Relaxed surfaces of ZrGa2 (Imma)

Miller indices refer to the conventional cell with roughly a = 4.0 Å, b = 6.6 Å, c = 7.9 Å. A slab's termination, or an adsorbate's site, needn't be the most stable one. Unless it was free, the lattice is the bulk crystal's, which may come from another functional.

A (112) slab (16 Ga and 8 Zr atoms), relaxed in r2SCAN:
24
Lattice="5.5276 0 0 -2.4984 7.3066 0 0 0 24.0996" pbc="T T F"
Ga 3.285 4.028 7.489
Ga -0.549 5.937 7.687
Zr 2.099 1.449 8.053
Ga -0.675 2.094 8.176
Ga 0.976 4.015 8.616
Zr 2.262 6.623 8.575
Ga -0.792 6.81 10.113
Ga 3.571 1.254 10.364
Zr 3.475 4.105 10.454
Zr 0.757 2.053 11.02
Ga 0.741 4.904 11.048
Ga 2.543 6.643 11.446
Ga 3.113 2.163 12.653
Ga -0.611 3.902 13.051
Zr -0.627 6.752 13.08
Zr 2.182 4.7 13.645
Ga 4.584 0.245 13.735
Ga 0.921 1.996 13.986
Zr 3.394 2.183 15.525
Ga -0.847 4.791 15.483
Ga 0.804 6.711 15.924
Zr 0.528 0.05 16.047
Ga 0.678 2.868 16.413
Ga 2.372 4.778 16.611

A (112) slab with H added as an adsorbate (32 Ga, 1 H and 16 Zr atoms), relaxed in r2SCAN with the first 24 atoms held:
49
Lattice="3.0292 7.3066 0 -8.0259 7.3066 0 0 0 24.0996" pbc="T T F"
Ga -2.243 4.028 6.239
Ga -4.741 11.335 6.239
Ga -6.076 5.937 6.437
Ga -0.549 5.937 6.437
Zr -5.927 8.756 6.803
Zr -0.399 8.756 6.803
Ga -0.675 2.094 6.926
Ga -3.173 9.401 6.926
Zr -3.265 6.623 7.325
Zr 2.262 6.623 7.325
Ga 0.976 4.015 7.366
Ga -1.522 11.321 7.366
Ga -6.32 6.81 8.863
Ga -0.792 6.81 8.863
Ga -4.455 8.561 9.114
Ga 1.073 8.561 9.114
Zr -2.053 4.105 9.204
Zr -4.551 11.412 9.204
Zr 0.757 2.053 9.77
Ga -4.787 4.904 9.798
Ga 0.741 4.904 9.798
Zr -1.742 9.36 9.77
Ga -2.984 6.643 10.196
Ga 2.543 6.643 10.196
Ga -4.919 9.461 11.423
Ga 0.635 9.47 11.397
Ga -0.603 3.904 11.786
Zr -6.156 6.737 11.828
Zr -0.626 6.765 11.835
Ga -3.106 11.202 11.772
Zr -3.329 4.714 12.383
Zr -5.848 12.011 12.392
Ga 2.089 7.548 12.489
Ga -3.435 7.558 12.483
Ga -1.569 9.307 12.706
Ga -7.109 9.298 12.751
Ga -0.804 4.805 14.199
Ga -3.394 12.074 14.209
Zr -2.132 2.186 14.285
Zr -4.612 9.426 14.344
Ga -4.738 6.622 14.599
Ga 0.799 6.732 14.686
Zr -7.49 7.344 14.806
Zr -1.996 7.437 14.828
Ga -1.703 10.308 15.048
Ga 0.682 2.857 15.181
Ga -3.041 4.837 15.391
Ga -5.675 12.085 15.386
H -3.213 8.806 15.672

A (112) slab with H added as an adsorbate (32 Ga, 1 H and 16 Zr atoms), relaxed in r2SCAN with the first 24 atoms held:
49
Lattice="3.0292 7.3066 0 -8.0259 7.3066 0 0 0 24.0996" pbc="T T F"
Ga -2.243 4.028 6.239
Ga -4.741 11.335 6.239
Ga -6.076 5.937 6.437
Ga -0.549 5.937 6.437
Zr -5.927 8.756 6.803
Zr -0.399 8.756 6.803
Ga -0.675 2.094 6.926
Ga -3.173 9.401 6.926
Zr -3.265 6.623 7.325
Zr 2.262 6.623 7.325
Ga 0.976 4.015 7.366
Ga -1.522 11.321 7.366
Ga -6.32 6.81 8.863
Ga -0.792 6.81 8.863
Ga -4.455 8.561 9.114
Ga 1.073 8.561 9.114
Zr -2.053 4.105 9.204
Zr -4.551 11.412 9.204
Zr 0.757 2.053 9.77
Ga -4.787 4.904 9.798
Ga 0.741 4.904 9.798
Zr -1.742 9.36 9.77
Ga -2.984 6.643 10.196
Ga 2.543 6.643 10.196
Ga -4.928 9.464 11.404
Ga 0.608 9.467 11.409
Ga -3.103 11.175 11.747
Ga -0.599 3.891 11.786
Zr -0.618 6.738 11.829
Zr -6.147 6.751 11.821
Zr -3.337 4.691 12.373
Zr -5.81 12.042 12.406
Ga -3.432 7.539 12.477
Ga 2.133 7.599 12.464
Ga -1.58 9.293 12.749
Ga -7.078 9.337 12.792
Ga -3.27 12.053 14.099
Ga -0.871 4.735 14.219
Zr -2.144 2.142 14.289
Zr -4.614 9.436 14.275
Ga 0.779 6.661 14.528
Ga -4.719 6.675 14.658
Zr -7.511 7.27 14.834
Zr -1.965 7.327 14.788
Ga -1.835 10.138 15.198
Ga 0.629 2.772 15.282
Ga -5.679 11.995 15.276
Ga -3.165 4.746 15.359
H -4.875 13.052 16.294
